Crystal record: FrOsF6 (R-3m)

This crystal was modelled from FrRuF6 (R-3m; itself a constructed crystal) by replacing Ru by Os.

We optimised the atoms and lattice with plane-wave HSE06 in our DFT code, keeping the symmetry. For comparison we relaxed it with r2SCAN (our DFT code), MS0 (VASP) and r2SCAN+rVV10 (our DFT code).

Computing times, on virtual CPUs of a shared AMD EPYC server
Method | k-points | One run
HSE06 (our DFT code) | 5×5×5 | 53 s on 6 CPUs
r2SCAN (our DFT code) | 5×5×5 | 56 s on 1 CPU
MS0 (VASP) | 5×5×5 | not given
r2SCAN+rVV10 (our DFT code) | 5×5×5 | 39 s on 1 CPU
HSE03 (our DFT code) | 3×3×3 | 66 s on 2 CPUs
One run is the wall time to compute the 8-atom cell from scratch, at fixed geometry with those k-points, plus any analysis of its bands, orbitals and charges, which differs between methods. Semilocal runs correct the energies, forces and stresses of HSE03 (our DFT code) for a coarse k-mesh, and a single run's time leaves them out.

Spin-orbit coupling is left out of the properties listed below, though the crystal holds Os. MS0 is the first meta-GGA “made simple”. MS0 typically makes a semiconductor's gap 0.6 eV too narrow. Bulk FrOsF6 was computed with parallel spins. At its relaxed geometry under PBEsol, the lower of two antiparallel starts ends within 15 meV per magnetic atom, so the true order is left open.

The crystal is trigonal (R-3m). Its primitive cell in POSCAR format:
FrOsF6
1.0
4.1329 2.3861 2.8011
-4.1329 2.3861 2.8011
0 -4.7723 2.8011
F Os Fr
6 1 1
Direct
0.7377 0.4188 0.7377
0.2623 0.5812 0.2623
0.7377 0.7377 0.4188
0.2623 0.2623 0.5812
0.4188 0.7377 0.7377
0.5812 0.2623 0.2623
0.5 0.5 0.5
0 0 0

Os has 6 F at 1.88 Å.

Band gap (eV): HSE06 gives 3.72, r2SCAN gives 2.15, MS0 gives 1.81, r2SCAN+rVV10 gives 2.13
Formation energy (eV/atom): HSE06 gives −2.305, r2SCAN gives −2.408, MS0 gives −2.068, r2SCAN+rVV10 gives −2.417
Spin moment per atom (μB): HSE06 gives 0.38, r2SCAN gives 0.38, MS0 gives 0.38, r2SCAN+rVV10 gives 0.38
Volume per atom (Å³): HSE06 gives 20.72, r2SCAN gives 19.63, MS0 gives 19.56, r2SCAN+rVV10 gives 18.69
Highest TO phonon at Γ (cm⁻¹): HSE06 gives 692, r2SCAN gives 675

At 0 K, HSE06 finds a vibration that is very soft or unstable.